Relaxed crystal structures

In2AlF9 (P321), relaxed in r2SCAN:
{"group": "P321", "cell": {"a": 5.542, "c": 6.933}, "sites": [["In", "2d", "1/3", "2/3", 0.3164], ["Al", "1a", 0, 0, 0], ["F", "3f", 0.5434, 0, 0.5], ["F", "6g", 0.1501, 0.3089, 0.1491]]}

AlSnF5 (P212121), relaxed in r2SCAN:
{"group": "P2_12_12_1", "cell": {"a": 14.027, "b": 5.297, "c": 5.07}, "sites": [["Sn", "4a", 0.0904, 0.5981, 0.4971], ["Al", "4a", 0.1765, 0.1346, 0.0042], ["F", "4a", 0.2468, 0.0622, 0.7091], ["F", "4a", 0.2583, 0.3939, 0.0588], ["F", "4a", 0.112, 0.2313, 0.297], ["F", "4a", 0.099, 0.3448, 0.8165], ["F", "4a", 0.0978, 0.8817, 0.9376]]}

Al2Sn3F12 (R3c), relaxed in r2SCAN:
{"group": "R3c", "cell": {"a": 18.639, "c": 10.269}, "sites": [["Sn", "18b", 1.0158, 0.1343, 0.2807], ["Sn", "18b", 0.0067, 0.3907, 0.7556], ["Al", "6a", 0, 0, 0.0292], ["Al", "18b", 0.8292, 0.1666, 0.6796], ["F", "18b", 0.0753, 0.081, 0.1326], ["F", "18b", 0.8426, 0.2633, 0.7517], ["F", "18b", 0.2842, 0.0667, 0.628], ["F", "18b", 0.7859, 0.5965, 0.527], ["F", "18b", 0.9189, 0.926, 0.9198], ["F", "18b", 0.1413, 0.737, 0.2726], ["F", "18b", 0.7311, 0.9446, 0.394], ["F", "18b", 0.2039, 0.3826, 0.5008]]}

AlSn2F7 (C2/m), relaxed in r2SCAN:
{"group": "C2/m", "cell": {"a": 7.985, "b": 5.562, "c": 7.093, "beta": 98.75}, "sites": [["Al", "2a", 0, 0, 0], ["Sn", "4i", 0.2969, 0, 0.6776], ["F", "2d", 0, 0.5, 0.5], ["F", "4i", 0.2164, 0, 0.9665], ["F", "8j", 0.0431, 0.231, 0.1845]]}

AlGeF5 (P212121), relaxed in r2SCAN:
{"group": "P2_12_12_1", "cell": {"a": 13.503, "b": 5.24, "c": 5.099}, "sites": [["Ge", "4a", 0.091, 0.5787, 0.5026], ["Al", "4a", 0.1758, 0.1443, 0.003], ["F", "4a", 0.2445, 0.0408, 0.7163], ["F", "4a", 0.2634, 0.4068, 0.0324], ["F", "4a", 0.1113, 0.2751, 0.2909], ["F", "4a", 0.0988, 0.3537, 0.7959], ["F", "4a", 0.0889, 0.901, 0.9734]]}

AlSnF5 (C2/m), relaxed in r2SCAN:
{"group": "C2/m", "cell": {"a": 7.578, "b": 7.17, "c": 7.415, "beta": 107.45}, "sites": [["Al", "4i", 0.1639, 0, 0.1587], ["Sn", "4i", 0.2744, 0, 0.7008], ["F", "4g", 0, 0.1622, 0], ["F", "4i", 0.0174, 0, 0.3176], ["F", "4i", 0.3002, 0, 0.9954], ["F", "8j", 0.204, 0.3148, 0.7113]]}

AlSnF5 (P21/c), relaxed in r2SCAN:
{"group": "P2_1/c", "cell": {"a": 5.404, "b": 5.333, "c": 13.707, "beta": 101.62}, "sites": [["Sn", "4e", 0.7168, 0.5992, 0.1481], ["Al", "4e", 0.187, 0.0653, 0.0857], ["F", "4e", 0.8641, 0.1529, 0.0215], ["F", "4e", 0.0455, 0.8279, 0.1542], ["F", "4e", 0.312, 0.2963, 1.0138], ["F", "4e", 0.1919, 0.2742, 0.186], ["F", "4e", 0.4936, -0.0595, 0.136]]}

Al2Sn3F12 (P-3m1), relaxed in r2SCAN:
{"group": "P-3m1", "cell": {"a": 10.863, "c": 4.511}, "sites": [["Al", "1a", 0, 0, 0], ["Al", "3e", 0.5, 0, 0], ["Sn", "6i", 0.1828, 0.8172, 0.4325], ["F", "6i", 0.0812, 0.9188, 0.7707], ["F", "6i", 0.4275, 0.5725, 0.2567], ["F", "12j", 0.0868, 0.4236, 0.7865]]}

Al2Sn3F12 (C2/m), relaxed in r2SCAN:
{"group": "C2/m", "cell": {"a": 17.821, "b": 11.894, "c": 4.62, "beta": 94.05}, "sites": [["Al", "2a", 0, 0, 0], ["Al", "2b", 0, 0.5, 0], ["Al", "4e", 0.25, 0.25, 0], ["Sn", "4i", 0.153, 0, 0.4269], ["Sn", "8j", 0.0986, 0.3023, 0.5775], ["F", "4i", 0.0708, 0, 0.7357], ["F", "4i", 0.4364, 0, 0.2933], ["F", "8j", 0.0559, 0.1038, 0.2069], ["F", "8j", 0.0587, 0.3924, 0.1731], ["F", "8j", 0.179, 0.2595, 0.2635], ["F", "8j", 0.1907, 0.1504, 0.7981], ["F", "8j", 0.2027, 0.3625, 0.7891]]}

AlSnF5 (P21), relaxed in r2SCAN:
{"group": "P2_1", "cell": {"a": 5.608, "b": 4.976, "c": 6.856, "beta": 101.81}, "sites": [["Sn", "2a", 0.6963, 0.398, 0.3112], ["Al", "2a", 0.1585, -0.0853, 0.1628], ["F", "2a", 0.9334, 0.6755, 0.0298], ["F", "2a", 0.3903, 0.1417, 0.2919], ["F", "2a", 0.2477, 0.6833, 0.3625], ["F", "2a", 0.3666, 0.7896, 0.0186], ["F", "2a", 0.9338, 0.051, 0.2921]]}

AlSnF5 (P21/c), relaxed in r2SCAN:
{"group": "P2_1/c", "cell": {"a": 5.218, "b": 5.037, "c": 14.603, "beta": 101.16}, "sites": [["Sn", "4e", 0.3056, 0.7509, 0.096], ["Al", "4e", 0.8312, 0.2457, 0.1765], ["F", "4e", 0.928, 0.9485, 0.2478], ["F", "4e", 0.6095, 0.3072, 0.2563], ["F", "4e", 0.7069, 0.5352, 0.1113], ["F", "4e", 0.583, 0.0574, 0.0984], ["F", "4e", 0.0636, 0.1594, 0.1072]]}

AlSnF5 (P2/c), relaxed in r2SCAN:
{"group": "P2/c", "cell": {"a": 5.106, "b": 5.662, "c": 6.885, "beta": 93.06}, "sites": [["Al", "2a", 0, 0, 0], ["Sn", "2f", 0.5, 0.3949, 0.25], ["F", "2e", 0, 0.8894, 0.25], ["F", "4g", 0.1783, 0.2579, 0.4307], ["F", "4g", 0.3055, 0.1516, 0.0589]]}

AlSnF5 (P212121), relaxed in r2SCAN0:
{"group": "P2_12_12_1", "cell": {"a": 14.176, "b": 5.256, "c": 5.066}, "sites": [["Sn", "4a", 0.0919, 0.5999, 0.4922], ["Al", "4a", 0.1779, 0.1351, -0.0051], ["F", "4a", 0.2462, 0.0561, 0.7023], ["F", "4a", 0.26, 0.3939, 0.0403], ["F", "4a", 0.1158, 0.242, 0.2842], ["F", "4a", 0.1024, 0.3417, 0.8031], ["F", "4a", 0.1014, 0.8799, 0.9368]]}
